Relaxed structures from a DFT study of interstitial H near the interface of Al2O3 on GaN(0001)

They can include metastable forms and reference structures, such as a clean host or a free molecule. Learned potentials proposed many of the starting structures, and made any amorphous part.

A periodic cell (Al52Ga75H5N75O79, charge +1), relaxed in r2SCAN:
286
Lattice="11.4785 0 0 -0.4415 11.47 0 -0.3313 -0.3754 23.6772" pbc="T T T"
N 4.786 6.285 0.043
N 0.821 10.094 0.035
N 8.793 2.454 0.141
N 2.572 3.983 0.095
N 11.003 4.782 0.141
N 7.921 5.493 0.09
N 6.575 0.175 0.234
N 0.371 1.684 0.208
N 1.72 7.061 0.245
N 7.001 8.565 0.209
N 3.932 9.388 0.193
N 10.09 7.829 0.321
N 9.177 10.874 0.309
Ga 5.194 1.488 0.669
Ga 2.189 2.189 0.728
Ga 7.401 3.731 0.701
Ga 4.373 4.507 0.694
Ga 2.57 10.639 0.741
Ga 10.524 3.009 0.801
Ga 1.276 5.245 0.811
Ga 9.632 6.005 0.842
Ga 6.555 6.74 0.757
Ga 3.536 7.563 0.774
Ga 0.391 8.36 0.843
Ga 5.691 9.837 0.848
Ga 10.993 11.334 0.809
Ga 8.332 0.727 0.871
Ga 8.725 9.073 0.927
N 5.209 1.447 2.657
N 2.138 2.202 2.686
N 10.532 2.975 2.742
N 7.422 3.727 2.684
N 4.341 4.498 2.676
N 1.26 5.265 2.748
N 6.55 6.784 2.724
N 3.469 7.562 2.728
N 2.563 10.631 2.704
N 10.977 11.376 2.748
N 8.312 0.693 2.792
N 9.645 6.015 2.779
N 0.387 8.334 2.776
N 8.753 9.087 2.838
N 5.671 9.861 2.777
Ga 3.459 0.937 3.348
Ga 5.658 3.222 3.327
Ga 6.528 0.191 3.375
Ga 0.38 1.695 3.372
Ga 8.752 2.486 3.382
Ga 2.588 3.981 3.351
Ga 10.977 4.75 3.403
Ga 7.861 5.503 3.363
Ga 4.784 6.274 3.351
Ga 1.711 7.048 3.389
Ga 10.094 7.804 3.407
Ga 6.976 8.563 3.407
Ga 3.888 9.354 3.362
Ga 0.822 10.116 3.407
Ga 9.204 10.885 3.412
N 6.53 0.184 5.322
N 3.44 0.935 5.306
N 0.363 1.691 5.326
N 8.753 2.474 5.335
N 5.653 3.225 5.29
N 2.559 3.983 5.315
N 7.86 5.517 5.316
N 4.77 6.288 5.309
N 1.683 7.043 5.341
N 6.979 8.584 5.35
N 3.877 9.354 5.317
N 10.961 4.749 5.353
N 10.082 7.807 5.352
N 0.801 10.107 5.35
N 9.201 10.881 5.355
Ga 5.198 1.45 5.95
Ga 4.328 4.5 5.928
Ga -0.071 -0.086 5.997
Ga 8.303 0.681 5.957
Ga 2.12 2.202 5.971
Ga 10.523 2.962 5.981
Ga 7.413 3.739 5.952
Ga 1.244 5.261 5.984
Ga 9.623 6.023 5.966
Ga 6.539 6.793 5.951
Ga 3.448 7.568 5.953
Ga 0.363 8.321 5.988
Ga 8.758 9.089 5.973
Ga 5.644 9.866 5.952
Ga 2.561 10.628 5.975
N 8.301 0.669 7.906
N 5.177 1.448 7.9
N 2.098 2.199 7.936
N 10.519 2.95 7.942
N 7.404 3.739 7.906
N 4.314 4.51 7.878
N 9.605 6.022 7.918
N 6.537 6.812 7.899
N 3.432 7.577 7.908
N 0.352 8.315 7.943
N 8.767 9.088 7.924
N 5.634 9.876 7.9
N 2.541 10.63 7.927
N -0.067 -0.098 7.954
N 1.22 5.262 7.96
Ga 6.522 0.195 8.53
Ga 8.732 2.453 8.526
Ga 5.627 3.229 8.511
Ga 2.568 3.977 8.537
Ga 4.766 6.298 8.492
Ga 6.979 8.614 8.508
Ga 3.869 9.369 8.545
Ga 3.422 0.933 8.583
Ga 0.35 1.669 8.621
Ga 10.903 4.749 8.565
Ga 7.838 5.528 8.551
Ga 1.679 7.059 8.569
Ga 10.069 7.79 8.578
Ga 0.801 10.084 8.612
Ga 9.196 10.876 8.565
N 4.764 6.315 10.426
N 6.984 8.663 10.445
N 6.506 0.237 10.472
N 3.389 0.939 10.55
N 8.716 2.459 10.463
N 5.601 3.238 10.455
N 2.578 3.976 10.504
N 10.858 4.746 10.542
N 7.793 5.535 10.517
N 10.066 7.758 10.538
N 3.854 9.39 10.496
N 9.209 10.883 10.514
N 0.329 1.639 10.629
N 1.688 7.037 10.557
N 0.809 10.026 10.579
Ga 7.37 3.723 11.039
Ga 1.205 5.226 10.98
Ga 5.165 1.473 11.13
Ga 10.446 2.932 11.111
Ga 4.348 4.555 11.063
Ga 6.495 6.876 11.063
Ga 3.475 7.599 11.077
Ga 8.767 9.109 11.083
Ga 5.64 9.929 11.057
Ga 8.284 0.672 11.156
Ga 2.097 2.221 11.202
Ga 0.333 8.248 11.246
Ga 2.535 10.627 11.235
Ga 9.519 6.025 11.25
Ga -0.523 11.267 11.271
H 8.346 0.655 12.692
O 1.053 5.045 12.81
O 6.512 7.409 12.832
O 7.249 3.363 12.861
O 3.849 7.54 12.889
O 9.037 8.951 12.922
O 5.362 10.089 12.883
O 4.96 1.617 12.997
O 4.675 4.683 12.952
O 1.779 2.502 13.06
O 10.309 3.015 13.057
O 8.975 6.138 13.11
O -0.286 10.677 13.058
O 2.552 10.928 13.121
O 0.209 7.866 13.165
Al 8.074 7.675 13.642
Al 5.532 3.186 13.722
Al 0.397 3.634 13.745
Al 5.238 8.466 13.802
Al 8.649 2.87 13.856
Al 4.015 6.088 13.892
Al 0.826 6.389 13.917
Al 4.24 11.126 13.881
Al 10.533 9.191 14.054
Al 1.054 11.167 14.256
Al 2.63 2.471 14.607
O 2.411 6.166 14.742
O 8.531 1.321 14.758
O -0.352 5.238 14.766
Al 9.327 5.745 14.854
O 6.928 8.638 14.854
O 0.263 0.849 15.034
O 4.025 3.476 15.033
O 4.259 9.553 14.958
O 5.031 6.888 15.067
O 9.659 7.6 15.102
O 6.594 2.965 15.183
O 8.932 4.004 15.175
O 0.666 9.688 15.226
O 9.379 10.23 15.211
Al 10.028 0.489 15.312
O 5.368 0.591 15.298
O 2.799 0.821 15.27
O 1.172 3.228 15.398
O 7.498 5.98 15.577
Al 6.951 1.235 15.713
Al 7.912 9.638 15.958
Al 7.404 4.28 16.118
Al 6.46 7.341 16.113
Al 4.081 0.777 16.533
Al 2.415 6.477 16.496
Al 0.486 1.877 16.577
Al -0.161 4.941 16.553
Al 4.051 9.169 16.63
O 7.156 11.091 16.573
Al 4.283 3.938 16.735
O 10.197 1.357 16.83
O 2.549 8.22 16.775
O 9.702 5.743 16.949
O 0.756 6.334 16.901
Al 0.975 9.16 16.869
Al 9.634 7.579 16.986
O 7.966 8.243 17.068
O 5.944 4.377 17.245
O 3.91 2.33 17.435
O 3.296 5.256 17.427
O 5.292 8.052 17.351
O 10.785 8.87 17.408
O 6.542 1.715 17.494
O -0.195 3.455 17.52
O 3.934 10.762 17.484
O 1.43 1.19 17.883
O 8.331 3.723 17.97
Al 9.641 2.437 18.079
Al 7.306 0.294 18.166
Al 6.514 3.225 18.492
O 1.558 9.83 18.463
Al 9.197 5.398 18.692
O 8.584 1.177 18.901
O 9.757 7.216 18.964
Al 1.541 -0.031 19.149
Al 5.041 7.658 19.082
Al 10.289 9.272 19.096
Al 3.534 2.354 19.225
O 5.938 10.737 19.245
O 2.209 3.634 19.275
O 8.682 10.082 19.299
O -0.607 10.967 19.336
Al 0.375 3.46 19.417
O 10.79 4.953 19.442
Al 2.918 5.355 19.396
O 1.657 6.657 19.447
O 3.757 8.853 19.42
Al 4.107 10.651 19.377
O 10.676 2.151 19.549
O 3.367 0.585 19.559
O 5.157 3.053 19.646
O 4.462 6.161 19.703
H 7.366 6.331 19.746
Al 1.962 8.454 19.658
Al 9.955 0.484 19.766
O 7.753 5.427 19.768
Al -0.151 6.676 19.832
Al 7.142 9.587 19.847
O 6.569 7.973 19.867
O 0.127 8.505 20.098
O 1.592 -0.264 21.133
O 6.884 2.084 21.31
O 0.584 3.622 21.311
O 3.01 5.087 21.313
O 4.004 10.666 21.319
O 3.454 2.312 21.393
O 9.413 0.6 21.479
O 2.074 8.674 21.471
Al 5.426 2.991 21.578
O 9.017 3.861 21.588
O 5.899 4.772 21.605
O 10.794 6.312 21.557
O 7.266 9.731 21.61
Al 3.17 0.465 21.674
Al 4.527 5.936 21.706
Al 7.651 5.129 21.785
O 8.038 6.94 21.797
O 4.902 7.743 21.766
O 10.037 9.251 21.753
Al 0.496 9.605 21.763
Al 8.463 2.123 21.947
Al 2.267 3.626 21.912
Al 10.66 4.521 21.945
Al 6.659 8.084 21.994
Al 3.698 9.044 22.021
Al 9.664 7.525 22.181
Al 8.779 10.447 22.177
H 6.28 -0.235 22.891
H 0.019 1.285 22.864
H 1.381 6.704 22.902
N 3.122 0.535 23.631
N 5.319 2.854 23.621

A periodic cell (Al52Ga75H5N75O79, net moment 1 μB), relaxed in r2SCAN:
286
Lattice="11.4785 0 0 -0.4415 11.47 0 -0.3313 -0.3754 23.6772" pbc="T T T"
N 7.881 5.505 0.032
N 8.744 2.454 0.12
N 2.528 4.01 0.073
N 6.975 8.551 0.142
N 0.818 10.124 0.13
N 6.544 0.171 0.223
N 0.342 1.697 0.21
N 10.963 4.775 0.176
N 4.759 6.276 0.18
N 3.895 9.36 0.151
N 1.687 7.067 0.265
N 10.066 7.845 0.283
N 9.18 10.89 0.275
Ga 5.175 1.493 0.689
Ga 2.166 2.203 0.724
Ga 7.363 3.745 0.69
Ga 10.473 2.999 0.81
Ga 4.318 4.471 0.757
Ga 1.241 5.244 0.831
Ga 9.584 6.015 0.824
Ga 6.568 6.75 0.786
Ga 3.486 7.578 0.832
Ga 5.665 9.825 0.811
Ga 2.584 10.644 0.794
Ga 8.304 0.723 0.854
Ga 0.355 8.363 0.869
Ga 8.696 9.089 0.89
Ga 10.967 11.363 0.856
N 5.19 1.448 2.668
N 2.114 2.206 2.686
N 10.499 2.973 2.746
N 7.399 3.735 2.678
N 4.309 4.493 2.714
N 6.535 6.79 2.735
N 5.648 9.855 2.748
N 2.554 10.628 2.737
N 8.289 0.691 2.777
N 1.232 5.267 2.761
N 9.613 6.024 2.763
N 3.439 7.569 2.762
N 0.355 8.335 2.789
N 8.726 9.095 2.807
N 10.952 11.383 2.776
Ga 5.643 3.22 3.344
Ga 6.508 0.184 3.373
Ga 3.439 0.946 3.364
Ga 0.357 1.706 3.39
Ga 8.721 2.483 3.388
Ga 2.554 3.979 3.379
Ga 10.942 4.754 3.403
Ga 7.842 5.502 3.377
Ga 4.765 6.275 3.367
Ga 1.677 7.047 3.413
Ga 10.057 7.809 3.412
Ga 6.956 8.573 3.411
Ga 3.879 9.357 3.393
Ga 0.801 10.117 3.424
Ga 9.174 10.886 3.421
N 6.514 0.179 5.321
N 3.423 0.936 5.317
N 0.343 1.694 5.338
N 8.731 2.467 5.34
N 5.641 3.223 5.302
N 2.538 3.982 5.333
N 7.843 5.515 5.325
N 4.756 6.288 5.318
N 3.867 9.354 5.337
N 10.937 4.749 5.351
N 1.66 7.042 5.354
N 10.056 7.808 5.355
N 6.961 8.588 5.351
N 0.781 10.105 5.36
N 9.175 10.88 5.361
Ga 4.314 4.498 5.937
Ga 11.383 -0.087 6.003
Ga 8.279 0.68 5.979
Ga 5.185 1.446 5.959
Ga 2.101 2.2 5.989
Ga 10.499 2.963 5.991
Ga 7.399 3.736 5.969
Ga 1.219 5.259 5.997
Ga 9.605 6.023 5.979
Ga 6.525 6.796 5.96
Ga 3.429 7.564 5.963
Ga 0.34 8.319 6
Ga 8.736 9.091 5.99
Ga 5.632 9.871 5.974
Ga 2.542 10.627 5.985
N 8.277 0.668 7.933
N 5.167 1.448 7.906
N 2.087 2.193 7.948
N 7.399 3.736 7.921
N 4.308 4.508 7.881
N 9.594 6.017 7.928
N 6.529 6.815 7.905
N 3.414 7.57 7.909
N 8.749 9.089 7.938
N 5.621 9.886 7.922
N 2.521 10.622 7.931
N -0.09 -0.103 7.955
N 10.503 2.951 7.95
N 1.205 5.257 7.966
N 0.334 8.308 7.951
Ga 5.621 3.227 8.521
Ga 2.561 3.978 8.537
Ga 4.756 6.299 8.491
Ga 6.962 8.617 8.528
Ga 3.852 9.359 8.544
Ga 6.498 0.205 8.578
Ga 3.416 0.921 8.582
Ga 0.331 1.663 8.622
Ga 8.725 2.449 8.554
Ga 10.894 4.746 8.584
Ga 7.829 5.527 8.564
Ga 1.665 7.051 8.58
Ga 10.051 7.786 8.588
Ga 0.776 10.08 8.616
Ga 9.179 10.879 8.588
N 4.76 6.321 10.415
N 6.463 0.262 10.535
N 3.389 0.906 10.541
N 8.727 2.449 10.497
N 5.609 3.242 10.459
N 2.589 3.97 10.497
N 7.793 5.531 10.53
N 10.047 7.752 10.542
N 6.963 8.669 10.464
N 3.837 9.37 10.483
N 9.197 10.886 10.536
N 0.319 1.623 10.615
N 10.862 4.741 10.565
N 1.681 7.021 10.569
N 0.78 10.012 10.582
Ga 7.378 3.716 11.048
Ga 1.212 5.207 10.999
Ga 2.1 2.196 11.139
Ga 10.467 2.925 11.139
Ga 4.357 4.56 11.062
Ga 6.487 6.868 11.069
Ga 3.47 7.587 11.085
Ga 8.752 9.109 11.086
Ga 5.605 9.931 11.075
Ga 8.264 0.667 11.196
Ga 5.104 1.521 11.196
Ga 0.318 8.229 11.245
Ga 2.516 10.593 11.207
Ga 9.519 6.02 11.268
Ga -0.529 11.262 11.3
H 8.3 0.606 12.732
O 1.123 4.996 12.841
O 6.531 7.375 12.841
O 7.305 3.345 12.876
O 4.791 4.803 12.904
O 3.851 7.526 12.897
O 9.035 8.963 12.92
O 5.275 10.036 12.886
O 4.661 1.997 13.005
O 1.851 2.389 12.973
O 10.427 2.999 13.098
O 9.007 6.138 13.132
O 0.189 7.825 13.15
O -0.278 10.683 13.106
O 2.516 10.794 13.092
Al 8.093 7.673 13.646
Al 5.613 3.349 13.746
Al 0.596 3.51 13.744
Al 5.25 8.427 13.792
Al 8.751 2.93 13.874
Al 4.034 6.076 13.903
Al 0.86 6.37 13.908
Al 4.107 10.941 13.983
Al 10.53 9.183 14.058
Al 3.004 2.328 14.345
Al 1.112 11.045 14.308
O 8.688 1.374 14.764
O 2.437 6.194 14.756
O 6.907 8.66 14.811
O -0.262 5.322 14.873
Al 9.38 5.768 14.885
O 5.591 0.487 15.002
O 4.15 3.617 14.979
O 4.23 9.453 14.994
O 5.04 6.87 15.09
O 9.554 7.651 15.09
O 0.485 0.731 15.205
O 3.152 0.687 15.16
O 6.657 3.005 15.224
O 8.951 4.081 15.151
O 0.657 9.515 15.234
O 9.421 10.283 15.196
Al 10.196 0.53 15.347
O 1.471 3.089 15.269
Al 7.053 1.22 15.585
O 7.526 6.009 15.733
Al 7.903 9.715 15.857
Al 6.448 7.379 16.122
Al 7.448 4.264 16.258
Al 4.538 0.859 16.49
Al 2.523 6.531 16.484
O 7.256 11.152 16.547
Al 0.717 2.036 16.581
Al 4.343 3.959 16.701
Al -0.092 5.223 16.662
Al 4.072 9.212 16.683
O 10.394 1.553 16.778
Al 0.883 8.803 16.846
O 0.803 6.722 16.872
O 2.645 8.235 16.88
O 9.78 5.886 16.985
Al 9.407 7.633 16.971
O 7.838 8.401 17.044
O 6.165 1.486 17.215
O 3.824 2.366 17.264
O 0.175 3.677 17.45
O 5.922 4.511 17.361
O 3.232 5.212 17.411
O 5.296 8.084 17.377
O 10.628 8.83 17.413
O 4.004 10.792 17.496
O 8.517 3.816 17.719
Al 9.528 2.437 17.978
Al 7.136 0.384 18.069
O 1.542 1.433 18.108
O 1.448 9.795 18.454
O 8.522 1.163 18.733
Al 9.032 5.296 18.661
Al 3.287 2.31 18.941
O 9.097 7.138 18.946
Al 10.364 9.429 19.047
Al 5.069 7.7 19.089
Al 1.584 -0.012 19.158
Al 5.906 4.609 19.181
Al 0.345 3.509 19.313
O 10.747 5.061 19.337
H 8.243 7.41 19.328
O 5.932 10.82 19.277
O -0.592 11.107 19.293
O 10.557 2.276 19.437
O 2.164 3.677 19.367
Al 3.032 5.272 19.388
O 4.708 6.014 19.407
O 8.743 10.116 19.387
Al 4.113 10.673 19.393
O 1.802 6.6 19.516
O 3.73 8.835 19.472
O 3.385 0.593 19.587
Al 1.898 8.445 19.61
Al 9.895 0.565 19.695
O 4.787 3.287 19.664
O 7.543 5.102 19.726
O -0.012 8.261 19.835
O 6.558 8.109 19.902
Al 7.152 9.727 19.877
Al 0.044 6.517 19.968
O 1.573 -0.218 21.167
O 6.743 2.097 21.326
O 0.54 3.676 21.271
O 3.093 5.119 21.312
O 3.965 10.633 21.332
O 9.356 0.65 21.411
O 1.929 8.705 21.426
O 3.418 2.287 21.556
Al 5.248 2.951 21.576
O 8.993 3.844 21.592
O 5.819 4.776 21.554
O 10.821 6.261 21.596
O 7.309 9.748 21.637
Al 3.171 0.482 21.716
Al 7.619 5.117 21.666
O 8.073 6.931 21.69
O 4.84 7.654 21.702
O 10.159 9.288 21.728
Al 8.347 2.135 21.923
Al 2.244 3.644 21.863
Al 6.661 8.072 21.908
Al 0.513 9.741 21.94
Al 10.618 4.469 22.008
Al 4.503 5.9 22.009
Al 3.62 8.996 21.968
Al 9.692 7.531 22.141
Al 8.834 10.483 22.138
H 6.244 -0.222 22.879
H -0.019 1.293 22.866
H 1.346 6.711 22.923
N 5.271 2.872 23.646
N 3.104 0.519 23.669

A periodic cell (Al52Ga75H5N75O79, charge -1), relaxed in r2SCAN:
286
Lattice="11.4785 0 0 -0.4415 11.47 0 -0.3313 -0.3754 23.6772" pbc="T T T"
N 7.881 5.505 0.046
N 8.743 2.464 0.103
N 2.534 4.016 0.08
N 10.96 4.798 0.106
N 4.773 6.266 0.114
N 0.81 10.118 0.064
N 6.545 0.177 0.23
N 0.341 1.702 0.195
N 1.701 7.077 0.248
N 6.981 8.56 0.156
N 3.903 9.388 0.204
N 10.09 7.853 0.307
N 9.161 10.898 0.287
Ga 5.169 1.488 0.676
Ga 2.164 2.211 0.701
Ga 7.364 3.749 0.66
Ga 4.334 4.485 0.713
Ga 6.563 6.757 0.735
Ga 8.303 0.74 0.843
Ga 10.475 3.026 0.752
Ga 1.231 5.257 0.784
Ga 9.591 6.021 0.785
Ga 3.514 7.566 0.775
Ga 0.377 8.378 0.85
Ga 5.688 9.828 0.805
Ga 2.555 10.646 0.769
Ga 10.966 11.354 0.803
Ga 8.696 9.085 0.871
N 5.192 1.447 2.672
N 2.119 2.212 2.676
N 10.509 2.984 2.714
N 7.406 3.737 2.673
N 4.318 4.5 2.697
N 1.235 5.274 2.735
N 9.625 6.027 2.747
N 6.54 6.794 2.723
N 3.453 7.567 2.734
N 2.55 10.635 2.729
N 10.96 11.387 2.748
N 8.295 0.701 2.777
N 0.373 8.344 2.783
N 8.736 9.098 2.805
N 5.66 9.863 2.756
Ga 3.441 0.949 3.347
Ga 5.648 3.227 3.319
Ga 2.561 3.99 3.345
Ga 7.849 5.51 3.344
Ga 4.776 6.28 3.341
Ga 6.515 0.19 3.362
Ga 0.359 1.712 3.355
Ga 8.734 2.494 3.362
Ga 10.95 4.76 3.376
Ga 1.693 7.051 3.383
Ga 10.071 7.812 3.381
Ga 6.966 8.572 3.389
Ga 3.883 9.359 3.358
Ga 0.804 10.127 3.409
Ga 9.184 10.891 3.393
N 6.524 0.186 5.317
N 3.43 0.944 5.309
N 0.353 1.701 5.318
N 8.748 2.475 5.325
N 5.65 3.23 5.29
N 2.547 3.99 5.313
N 10.951 4.754 5.337
N 7.857 5.522 5.307
N 4.766 6.295 5.305
N 1.674 7.046 5.338
N 10.071 7.813 5.338
N 6.974 8.593 5.342
N 3.874 9.36 5.318
N 9.191 10.887 5.347
N 0.791 10.113 5.354
Ga 5.194 1.454 5.945
Ga 7.413 3.744 5.943
Ga 4.322 4.505 5.918
Ga 6.538 6.799 5.94
Ga 3.442 7.571 5.945
Ga -0.083 -0.076 5.991
Ga 8.294 0.686 5.959
Ga 2.11 2.209 5.97
Ga 10.514 2.97 5.975
Ga 1.233 5.265 5.98
Ga 9.618 6.029 5.959
Ga 0.353 8.324 5.982
Ga 8.752 9.095 5.968
Ga 5.642 9.873 5.953
Ga 2.555 10.633 5.972
N -0.07 -0.09 7.949
N 8.295 0.672 7.916
N 5.18 1.454 7.896
N 2.101 2.204 7.935
N 10.523 2.955 7.941
N 7.419 3.743 7.898
N 4.318 4.515 7.867
N 9.613 6.024 7.913
N 6.546 6.817 7.89
N 3.431 7.577 7.897
N 0.352 8.315 7.939
N 8.77 9.093 7.922
N 5.636 9.884 7.905
N 2.54 10.632 7.924
N 1.222 5.263 7.957
Ga 8.741 2.455 8.539
Ga 5.64 3.238 8.5
Ga 2.577 3.982 8.541
Ga 4.774 6.304 8.484
Ga 6.982 8.619 8.512
Ga 3.869 9.364 8.54
Ga 6.514 0.205 8.558
Ga 3.428 0.936 8.583
Ga 0.354 1.674 8.628
Ga 10.909 4.752 8.577
Ga 7.847 5.531 8.553
Ga 1.683 7.059 8.573
Ga 10.07 7.79 8.582
Ga 0.795 10.086 8.608
Ga 9.197 10.882 8.574
N 5.635 3.258 10.426
N 4.784 6.326 10.406
N 6.99 8.668 10.446
N 6.485 0.25 10.509
N 3.401 0.93 10.541
N 8.741 2.454 10.479
N 2.604 3.98 10.504
N 7.818 5.536 10.517
N 10.072 7.755 10.539
N 3.856 9.374 10.482
N 9.218 10.888 10.521
N 0.35 1.641 10.627
N 10.878 4.747 10.554
N 1.7 7.033 10.559
N 0.804 10.022 10.573
Ga 1.227 5.221 11.003
Ga 10.476 2.932 11.142
Ga 7.394 3.723 11.05
Ga 4.382 4.563 11.067
Ga 6.513 6.87 11.071
Ga 3.492 7.586 11.095
Ga 8.774 9.111 11.091
Ga 5.633 9.921 11.069
Ga 8.281 0.67 11.176
Ga 5.147 1.53 11.176
Ga 2.127 2.22 11.211
Ga 2.541 10.613 11.204
Ga 9.536 6.023 11.28
Ga 0.341 8.241 11.252
Ga -0.509 11.275 11.29
H 8.318 0.612 12.708
O 1.105 5.041 12.836
O 6.585 7.384 12.834
O 4.781 1.976 12.941
O 7.317 3.377 12.875
O 4.783 4.797 12.901
O 3.87 7.492 12.899
O 9.071 8.962 12.919
O 5.327 9.977 12.884
O 1.836 2.47 13.05
O 10.391 3.011 13.079
O 9.03 6.127 13.136
O -0.252 10.719 13.083
O 2.558 10.826 13.087
O 0.223 7.861 13.162
Al 5.604 3.335 13.746
Al 8.14 7.672 13.671
Al 0.503 3.604 13.792
Al 5.291 8.362 13.822
Al 8.723 2.908 13.887
Al 4.013 6.047 13.938
Al 0.832 6.386 13.943
Al 4.159 10.865 13.95
Al 10.565 9.212 14.068
Al 1.128 11.163 14.296
Al 2.846 2.429 14.539
O 8.639 1.333 14.743
O -0.297 5.234 14.821
O 2.41 6.203 14.78
Al 9.324 5.733 14.928
O 6.957 8.613 14.859
O 5.526 0.471 14.993
O 4.108 3.664 14.985
O 4.25 9.405 14.995
O 5.08 6.848 15.063
O 9.636 7.626 15.097
O 0.398 0.803 15.157
O 3.03 0.752 15.194
O 6.632 2.982 15.234
O 8.967 4.01 15.192
O 0.701 9.651 15.22
O 9.429 10.249 15.204
Al 10.127 0.504 15.365
O 1.347 3.162 15.363
Al 7.012 1.173 15.592
O 7.512 5.935 15.652
Al 7.954 9.633 15.945
Al 6.488 7.31 16.15
Al 7.447 4.22 16.315
Al 4.493 0.838 16.483
Al 2.401 6.492 16.535
Al 0.602 1.984 16.625
Al -0.179 5.05 16.628
O 7.251 11.093 16.555
Al 4.356 3.984 16.737
Al 4.054 9.145 16.694
O 10.311 1.436 16.839
O 2.547 8.226 16.831
O 9.712 5.814 16.936
O 0.73 6.465 16.935
Al 0.962 9.142 16.883
Al 9.616 7.601 17.032
O 7.962 8.266 17.082
O 6.136 1.426 17.205
O 3.784 2.371 17.202
O 5.926 4.517 17.402
O 3.245 5.234 17.43
O 5.304 8.027 17.372
O 10.75 8.921 17.404
O 3.965 10.764 17.444
O -0.047 3.545 17.512
O 8.499 3.819 17.788
Al 9.562 2.463 18.034
Al 7.139 0.356 18.086
O 1.503 1.412 18.093
O 1.529 9.887 18.459
Al 9.041 5.375 18.71
O 8.487 1.188 18.756
Al 3.252 2.311 18.892
O 9.708 7.21 18.956
Al 5.045 7.681 19.117
Al 10.265 9.321 19.093
Al 1.516 0.005 19.2
O 5.898 10.77 19.248
O 2.116 3.686 19.327
Al 5.881 4.582 19.279
O -0.645 11.039 19.283
Al 0.299 3.477 19.403
Al 2.931 5.322 19.412
O 3.71 8.846 19.353
O 8.671 10.116 19.364
Al 4.074 10.671 19.354
O 10.56 2.195 19.512
O 10.689 4.959 19.468
O 4.657 5.998 19.477
O 1.69 6.658 19.468
O 3.356 0.611 19.565
O 4.766 3.172 19.576
Al 1.921 8.472 19.647
Al 9.846 0.502 19.691
O 7.522 5.254 19.694
Al -0.183 6.671 19.8
O 6.515 8.059 19.925
Al 7.104 9.663 19.893
O 0.091 8.501 20.032
O 1.536 -0.205 21.145
O 6.703 1.9 21.346
O 0.545 3.632 21.313
O 3.099 5.134 21.304
O 3.94 10.67 21.312
O 9.319 0.627 21.419
O 5.808 4.521 21.375
Al 5.234 2.819 21.502
O 1.99 8.741 21.459
O 3.398 2.282 21.566
O 8.924 3.871 21.573
Al 7.55 5.243 21.648
O 10.898 6.331 21.564
O 8.238 6.984 21.649
O 4.684 7.76 21.633
Al 3.135 0.484 21.686
O 7.248 9.709 21.65
O 10.088 9.324 21.763
Al 0.466 9.673 21.793
Al 8.317 2.136 21.885
Al 2.256 3.671 21.868
Al 10.591 4.532 21.888
Al 4.633 5.928 21.88
Al 6.642 7.945 21.867
Al 3.615 9.067 22.026
H 6.255 6.382 22.125
Al 8.75 10.47 22.143
Al 9.764 7.564 22.153
H 6.255 -0.208 22.885
H -0.01 1.302 22.85
H 1.344 6.722 22.905
N 3.093 0.522 23.664
N 5.275 2.852 23.655
